Relaxed surfaces of MgAg7Zn4 (P-1)

Miller indices refer to the conventional cell with roughly a = 5.2 Å, b = 5.6 Å, c = 7.5 Å, alpha = 76.5°, beta = 73.5°, gamma = 88.6°. A slab's termination, or an adsorbate's site, needn't be the most stable one. Unless it was free, the lattice is the bulk crystal's, which may come from another functional.

A (001) slab (14 Ag, 2 Mg and 8 Zn atoms), relaxed in RPBE:
24
Lattice="5.217 0 0 0.0557 5.715 0 0 0 26.3625" pbc="T T F"
Zn 3.235 0.1 7.209
Ag 0.64 1.44 7.17
Ag 3.221 2.986 7.196
Zn 0.595 4.338 7.307
Mg 2.224 1.61 9.607
Ag 4.785 0.161 9.662
Ag 4.874 3.021 9.666
Ag 2.249 4.461 9.664
Zn 1.178 3.12 11.995
Zn 3.82 4.524 11.959
Ag 1.273 0.272 12.081
Ag 3.864 1.657 12.073
Ag 2.774 3.134 14.289
Ag 0.149 4.519 14.282
Zn 2.818 0.267 14.403
Zn 0.243 1.671 14.368
Ag 4.389 0.33 16.698
Ag 1.764 1.77 16.696
Ag 1.853 4.631 16.701
Mg 4.415 3.181 16.756
Zn 0.827 0.453 19.056
Ag 3.418 1.805 19.166
Ag 0.782 3.352 19.192
Zn 3.403 4.691 19.153

A (001) slab with CO added as an adsorbate (14 Ag, 1 C, 2 Mg, 1 O and 8 Zn atoms), relaxed in RPBE with the first 16 atoms held:
26
Lattice="5.217 0 0 0.0557 5.715 0 0 0 26.3625" pbc="T T F"
Ag 0.64 1.44 5.92
Ag 3.221 2.986 5.946
Zn 3.235 0.1 5.959
Zn 0.595 4.338 6.057
Ag 4.785 0.161 8.412
Mg 2.224 1.61 8.357
Ag 4.874 3.021 8.416
Ag 2.249 4.461 8.414
Zn 1.178 3.12 10.745
Zn 3.82 4.524 10.709
Ag 1.273 0.272 10.831
Ag 3.864 1.657 10.823
Ag 2.774 3.134 13.039
Ag 0.149 4.519 13.032
Zn 0.243 1.671 13.118
Zn 2.818 0.267 13.153
Ag 4.386 0.415 15.369
Ag 1.743 1.834 15.524
Ag 1.837 4.669 15.468
Mg 4.35 3.258 15.554
Zn 2.779 0.31 17.726
Zn 0.149 1.697 17.846
Ag 0.184 4.654 17.873
Ag 2.846 3.109 18.099
C 2.731 3.155 20.353
O 3.055 3.027 21.446

A (001) slab (14 Ag, 2 Mg and 8 Zn atoms), relaxed in RPBE with the first 16 atoms held:
24
Lattice="5.217 0 0 0.0557 5.715 0 0 0 26.3625" pbc="T T F"
Ag 0.64 1.44 5.92
Ag 3.221 2.986 5.946
Zn 3.235 0.1 5.959
Zn 0.595 4.338 6.057
Ag 4.785 0.161 8.412
Mg 2.224 1.61 8.357
Ag 4.874 3.021 8.416
Ag 2.249 4.461 8.414
Zn 1.178 3.12 10.745
Zn 3.82 4.524 10.709
Ag 1.273 0.272 10.831
Ag 3.864 1.657 10.823
Ag 2.774 3.134 13.039
Ag 0.149 4.519 13.032
Zn 0.243 1.671 13.118
Zn 2.818 0.267 13.153
Ag 4.383 0.381 15.441
Ag 1.751 1.767 15.467
Mg 4.399 3.23 15.524
Ag 1.836 4.629 15.466
Zn 2.738 0.256 17.814
Zn 0.201 1.706 17.907
Ag 0.181 4.602 17.932
Ag 2.827 3.061 17.953
